Relaxed point defects in KGaSe2 (C2/c)

Each is one defect in a periodic cell, named by the atoms that it adds and removes. Nearby atoms may have rearranged, and its site needn't be the most stable one. Unless it was free, the lattice is the bulk crystal's, which may come from another functional.

Ga in place of one Se atom (Ga17K16Se31, charge -1), relaxed in r2SCAN:
64
Lattice="0 -10.9578 0 -10.9581 0 -0.0009 2.7384 0 -15.2593" pbc="T T T"
Se 1.604 -2.99 -14.388
Se -1.188 -5.73 -14.313
Se -3.35 -9.031 -14.195
Se -6.011 -0.829 -14.074
K -8.468 -9.431 -13.759
K -5.749 -6.614 -13.742
K -3.57 -3.339 -13.474
K -0.692 -0.668 -13.452
Ga -2.05 -7.431 -12.868
Ga 0.59 -4.683 -12.779
Ga -7.694 -2.208 -12.839
Ga -4.679 -10.327 -12.607
Ga 2.168 -6.493 -12.09
Se -6.467 -3.919 -11.724
Se -0.426 -8.697 -11.588
Se -3.462 -6.086 -11.466
Se -8.852 -0.647 -11.404
Se -6.151 -8.975 -11.292
Se -0.887 -3.299 -11.253
Se -3.283 -0.711 -11.204
Ga -1.855 -10.056 -10.075
Ga -8.013 -5.18 -10.078
Ga -4.738 -7.501 -10.011
Ga 0.698 -2.038 -10.017
K -0.678 -6.061 -9.386
K -6.346 -1.023 -9.382
K -8.812 -8.876 -9.312
K -3.776 -3.681 -9.32
Se -3.112 -8.622 -8.595
Se -6.104 -6.108 -8.591
Se -8.828 -3.339 -8.554
Se -0.355 -0.318 -8.619
Se -7.465 -10.192 -6.581
Se 0.794 -7.451 -6.614
Se -1.985 -4.659 -6.605
Se -4.65 -1.933 -6.609
K -4.919 -7.646 -5.98
K 0.567 -2.098 -5.976
K -2.133 -10.378 -5.914
K -7.611 -4.898 -5.897
Ga -0.668 -6.142 -5.2
Ga -6.133 -0.679 -5.167
Ga -8.903 -8.879 -5.114
Ga -3.414 -3.387 -5.108
Se -2.171 -7.534 -3.964
Se -7.621 -2.072 -3.916
Se -10.273 -10.354 -3.795
Se -4.822 -10.183 -3.787
Se -4.8 -4.875 -3.834
Se 0.651 -4.687 -3.825
Se -7.468 -7.579 -3.675
Se -1.975 -2.081 -3.683
Ga -0.733 -8.857 -2.557
Ga -8.98 -6.156 -2.479
Ga -6.166 -3.396 -2.514
Ga -3.486 -0.7 -2.439
K -7.446 -10.429 -1.671
K -2.018 -4.903 -1.663
K -4.709 -7.591 -1.624
K -10.15 -2.168 -1.602
Se -2.188 -10.123 -1.074
Se -7.642 -4.693 -1.077
Se -10.467 -7.413 -1.039
Se -4.911 -2.001 -0.99

Ga in place of one Se atom (Ga17K16Se31, charge -3), relaxed in r2SCAN:
64
Lattice="0 -10.9578 0 -10.9581 0 -0.0009 2.7384 0 -15.2593" pbc="T T T"
Se -3.089 -9.246 -14.467
Se -0.336 -6.422 -14.351
Se 2.059 -3.313 -14.263
Se -6.176 -0.694 -14.215
K 2.071 -8.871 -13.559
K -3.809 -3.108 -13.563
K -6.439 -5.693 -13.528
K -0.591 -0.79 -13.482
Ga -4.653 -10.23 -12.986
Ga 0.666 -4.776 -12.936
Ga -1.857 -7.804 -12.559
Ga -8.009 -1.574 -12.53
Se -6.122 -8.781 -11.706
Se -3.658 -5.799 -11.748
Se -0.884 -3.512 -11.633
Se -8.882 -6.2 -11.537
Se -3.375 -0.702 -11.5
Se -6.431 -3.053 -11.137
Se 0.166 -9.679 -11.032
Ga -4.723 -7.343 -10.375
Ga -8.813 -0.388 -10.423
Ga -1.866 -10.447 -10.039
Ga -7.722 -4.705 -10.025
Ga 0.555 -2.224 -10.002
K -0.822 -6.318 -9.719
K -3.612 -3.51 -9.456
K -5.685 -0.196 -9.307
K -8.458 -8.349 -9.154
Se -3.249 -8.714 -8.873
Se -6.116 -6.118 -8.713
Se 1.516 -4.065 -8.463
Se -1.326 -1.251 -8.465
Se -7.632 -10.392 -6.589
Se 0.47 -7.718 -6.621
Se -2.155 -4.912 -6.631
Se -4.971 -2.156 -6.615
K -4.627 -7.42 -6.09
K 0.821 -1.913 -6.131
K -2.02 -10.195 -5.99
K -7.436 -4.676 -5.972
Ga -8.97 -8.93 -5.183
Ga -0.723 -6.202 -5.16
Ga -3.455 -3.43 -5.221
Ga -6.193 -0.713 -5.109
Se -7.448 -7.518 -3.99
Se 0.679 -4.719 -3.884
Se -1.977 -2.044 -3.942
Se 0.677 -10.385 -3.799
Se -4.802 -10.185 -3.841
Se -4.782 -4.886 -3.837
Se -2.153 -7.5 -3.708
Se -7.645 -2.03 -3.712
Ga -8.897 -6.194 -2.58
Ga -0.653 -8.892 -2.461
Ga -6.127 -3.423 -2.491
Ga -3.423 -0.714 -2.531
K -7.62 -10.201 -1.675
K -2.083 -4.699 -1.656
K -4.917 -7.36 -1.551
K -10.353 -1.962 -1.597
Se -1.992 -10.358 -1.072
Se -10.118 -7.608 -1.051
Se -7.48 -4.88 -1.101
Se -4.685 -2.151 -1.043

Ga in place of one Se atom (Ga17K16Se31, charge +2, atomic moments summing to 0.7 μB), loosely relaxed in r2SCAN:
64
Lattice="0 -10.9578 0 -10.9581 0 -0.0009 2.7384 0 -15.2593" pbc="T T T"
Se -3.388 -8.805 -14.18
Se -6.187 -0.698 -14.17
Ga -0.368 -3.705 -14.094
Se 2.211 -3.721 -14.106
Se -0.237 -6.318 -13.897
K 2.19 -9.091 -13.683
K -5.962 -6.315 -13.622
K -3.859 -3.167 -13.63
K -0.948 -0.217 -13.624
Ga -4.787 -10.225 -12.763
Ga -7.559 -2.059 -12.678
Ga -2.063 -7.478 -12.618
Ga 1.332 -5.181 -12.124
Se -6.308 -8.897 -11.489
Se -0.631 -3.658 -11.499
Se 1.925 -0.618 -11.482
Se -3.475 -5.98 -11.391
Se -3.408 -0.732 -11.45
Se -0.549 -8.824 -11.32
Se -6.188 -3.492 -11.338
Ga -7.843 -4.892 -10.256
Ga -2.079 -10.224 -10.069
Ga -4.873 -7.519 -10.14
Ga 0.641 -2.096 -10.109
K -6.102 -0.658 -9.301
K -8.887 -9.067 -9.173
K -3.25 -3.28 -9.227
K -0.951 -6.367 -9.121
Se -6.575 -6.387 -8.829
Se -3.513 -8.89 -8.653
Se -9.16 -3.631 -8.668
Se -0.77 -0.756 -8.676
Se 0.843 -7.507 -6.612
Se -7.446 -10.357 -6.497
Se -1.961 -4.781 -6.531
Se -4.765 -2.105 -6.531
K -4.862 -7.627 -5.953
K -2.128 -10.405 -5.857
K -7.44 -4.778 -5.906
K 0.785 -2.05 -5.936
Ga -8.851 -8.925 -5.12
Ga -0.557 -6.208 -5.139
Ga -3.374 -3.461 -5.09
Ga -6.087 -0.763 -5.019
Se -2.076 -7.613 -3.902
Se -10.216 -10.419 -3.836
Se -7.361 -7.597 -3.782
Se -4.685 -4.973 -3.777
Se -10.159 -4.716 -3.82
Se -1.875 -2.146 -3.758
Se -4.769 -10.262 -3.638
Se -7.528 -2.083 -3.627
Ga -0.6 -8.928 -2.537
Ga -8.839 -6.219 -2.505
Ga -6.047 -3.539 -2.451
Ga -3.311 -0.774 -2.453
K -1.799 -5.049 -1.832
K -7.626 -10.167 -1.677
K -4.66 -7.565 -1.621
K -10.252 -2.068 -1.637
Se -1.94 -10.326 -1.05
Se -10.255 -7.537 -1.033
Se -7.397 -4.933 -1.016
Se -4.608 -2.219 -0.897

Ga in place of one Se atom (Ga17K16Se31, charge -2, atomic moments summing to 0.6 μB), relaxed in r2SCAN:
64
Lattice="0 -10.9578 0 -10.9581 0 -0.0009 2.7384 0 -15.2593" pbc="T T T"
Se -3.119 -9.179 -14.386
Se -0.393 -6.395 -14.288
Se 2.032 -3.304 -14.26
Se -6.156 -0.71 -14.219
K 2.089 -8.848 -13.613
K -3.75 -3.164 -13.571
K -6.404 -5.729 -13.537
K -0.641 -0.786 -13.534
Ga -4.679 -10.241 -12.936
Ga 0.672 -4.757 -12.882
Ga -1.843 -7.784 -12.617
Ga -7.933 -1.619 -12.605
Se -6.154 -8.809 -11.654
Se -3.546 -5.94 -11.734
Se -0.875 -3.49 -11.586
Se -8.874 -6.206 -11.528
Se -3.39 -0.726 -11.489
Se -6.391 -3.091 -11.214
Se 0.043 -9.527 -11.129
Ga -9.004 -0.338 -10.709
Ga -4.714 -7.408 -10.327
Ga -1.915 -10.441 -10.034
Ga -7.696 -4.705 -10.044
Ga 0.56 -2.208 -9.956
K -0.785 -6.303 -9.632
K -3.582 -3.54 -9.44
K -5.781 -0.277 -9.322
K -8.459 -8.372 -9.143
Se -3.282 -8.764 -8.822
Se -6.093 -6.104 -8.738
Se -9.377 -3.981 -8.475
Se -1.277 -1.215 -8.471
Se -7.63 -10.396 -6.599
Se 0.472 -7.703 -6.62
Se -2.151 -4.911 -6.635
Se -4.962 -2.153 -6.624
K -4.645 -7.429 -6.058
K 0.807 -1.925 -6.063
K -2.011 -10.19 -5.954
K -7.426 -4.67 -5.947
Ga -8.968 -8.927 -5.192
Ga -3.452 -3.429 -5.223
Ga -0.724 -6.193 -5.15
Ga -6.182 -0.712 -5.115
Se -7.452 -7.518 -3.988
Se 0.681 -4.716 -3.875
Se -1.976 -2.044 -3.941
Se -10.27 -10.373 -3.795
Se -4.8 -10.182 -3.836
Se -4.779 -4.879 -3.834
Se -2.146 -7.498 -3.697
Se -7.637 -2.019 -3.709
Ga -8.891 -6.187 -2.576
Ga -0.648 -8.892 -2.452
Ga -6.124 -3.417 -2.489
Ga -3.419 -0.714 -2.533
K -7.604 -10.178 -1.679
K -2.102 -4.691 -1.665
K -4.915 -7.372 -1.576
K -10.344 -1.98 -1.621
Se -1.988 -10.363 -1.065
Se -7.47 -4.878 -1.095
Se -10.121 -7.593 -1.044
Se -4.683 -2.146 -1.037

Ga in place of one K atom (Ga17K15Se32, charge +2), loosely relaxed in r2SCAN:
64
Lattice="0 -10.9578 0 -10.9581 0 -0.0009 2.7384 0 -15.2593" pbc="T T T"
Se 1.969 -3.438 -14.295
Se -3.231 -9.149 -14.203
Se -0.775 -6.162 -14.233
Se -6.16 -0.665 -14.236
Ga -7.482 -5.33 -13.701
K 2.262 -9.176 -13.644
K -3.271 -3.622 -13.63
K -0.867 -0.571 -13.49
Ga -2.053 -7.643 -12.751
Ga 0.457 -4.769 -12.777
Ga -7.522 -2.025 -12.845
Ga -4.75 -10.292 -12.73
Se -6.161 -3.926 -12.076
Se 2.112 -6.31 -11.816
Se -6.245 -8.901 -11.493
Se -3.39 -6.142 -11.478
Se -0.534 -8.952 -11.404
Se -0.834 -3.401 -11.388
Se -3.483 -0.876 -11.359
Se -8.8 -0.687 -11.401
Ga -7.528 -4.943 -10.251
Ga -4.752 -7.595 -10.197
Ga -2.057 -10.313 -10.114
Ga 0.747 -2.134 -10.11
K -8.916 -8.938 -9.267
K -0.835 -6.285 -9.281
K -3.611 -3.614 -9.271
K -6.011 -0.367 -9.222
Se -6.158 -6.192 -8.771
Se -8.804 -3.572 -8.781
Se -3.417 -8.916 -8.661
Se -0.577 -0.693 -8.698
Se -4.667 -1.877 -6.678
Se -1.942 -4.696 -6.555
Se -7.46 -10.023 -6.499
Se 0.707 -7.472 -6.526
K -2.136 -10.38 -6.028
K -4.897 -7.549 -5.953
K 0.659 -2.129 -5.989
K -7.666 -4.917 -5.828
Ga -3.412 -3.312 -5.19
Ga -6.092 -0.597 -5.191
Ga -0.646 -6.116 -5.07
Ga -8.912 -8.771 -5.007
Se -7.6 -1.976 -3.955
Se -4.816 -4.801 -3.931
Se -4.769 -10.116 -3.792
Se -1.942 -1.999 -3.81
Se -10.211 -10.337 -3.683
Se -2.187 -7.417 -3.702
Se 0.602 -4.679 -3.624
Se -7.602 -7.516 -3.447
Ga -1.013 -9.158 -2.744
Ga -6.141 -3.303 -2.583
Ga -3.469 -0.703 -2.504
Ga -8.948 -5.972 -2.17
K -7.308 -10.462 -1.655
K -2.269 -4.639 -1.741
K -10.194 -2.035 -1.69
K -4.951 -7.411 -1.596
Se -2.106 -10.276 -1.017
Se -7.493 -4.493 -1.023
Se -4.77 -2.043 -1.029
Se -9.981 -6.933 -0.146

Ga in place of one K atom (Ga17K15Se32, charge +1, atomic moments summing to 0.7 μB), loosely relaxed in r2SCAN:
64
Lattice="0 -10.9578 0 -10.9581 0 -0.0009 2.7384 0 -15.2593" pbc="T T T"
Se -0.776 -6.165 -14.269
Se 2.067 -3.469 -14.301
Se -3.201 -9.138 -14.212
Se -6.111 -0.714 -14.226
Ga -7.227 -5.383 -13.827
K 2.359 -9.212 -13.669
K -3.288 -3.698 -13.675
K -0.801 -0.569 -13.499
Ga -2.022 -7.631 -12.751
Ga 0.569 -4.828 -12.828
Ga -7.476 -2.056 -12.786
Ga -4.701 -10.321 -12.745
Se -8.763 -6.346 -11.847
Se -6.069 -3.75 -11.807
Se -6.187 -8.93 -11.492
Se -0.774 -3.428 -11.488
Se -0.512 -8.921 -11.373
Se -3.37 -6.158 -11.434
Se -3.414 -0.87 -11.365
Se -8.797 -0.696 -11.377
Ga -7.514 -4.945 -10.252
Ga -2.019 -10.314 -10.091
Ga -4.725 -7.62 -10.146
Ga 0.727 -2.147 -10.115
K -8.859 -8.891 -9.271
K -0.756 -6.189 -9.282
K -3.598 -3.567 -9.29
K -5.946 -0.382 -9.201
Se -8.943 -3.7 -8.782
Se -6.207 -6.272 -8.744
Se -0.614 -0.745 -8.665
Se -3.397 -8.959 -8.613
Se -2.163 -4.8 -6.556
Se -4.922 -2.1 -6.597
Se -7.663 -10.237 -6.506
Se 0.605 -7.552 -6.544
K 0.734 -1.974 -5.955
K -4.789 -7.445 -5.936
K -7.526 -4.742 -5.865
K -1.921 -10.129 -5.832
Ga -0.724 -6.122 -5.115
Ga -3.502 -3.369 -5.105
Ga -6.191 -0.646 -5.137
Ga -8.966 -8.815 -5.016
Se -4.802 -10.12 -3.876
Se 0.632 -4.634 -3.829
Se -7.667 -1.96 -3.791
Se -2.003 -1.975 -3.841
Se -7.5 -7.452 -3.692
Se -2.192 -7.418 -3.723
Se -4.865 -4.815 -3.737
Se -10.277 -10.205 -3.555
Ga -3.471 -0.62 -2.502
Ga -8.981 -6.047 -2.423
Ga -6.225 -3.314 -2.439
Ga -0.762 -8.727 -2.331
K -2.17 -4.678 -1.774
K -7.421 -10.296 -1.686
K -10.267 -2.004 -1.712
K -4.828 -7.552 -1.649
Se -2.188 -10.154 -0.991
Se -7.719 -4.591 -0.981
Se -4.821 -1.961 -1.003
Se -10.369 -7.237 -0.808
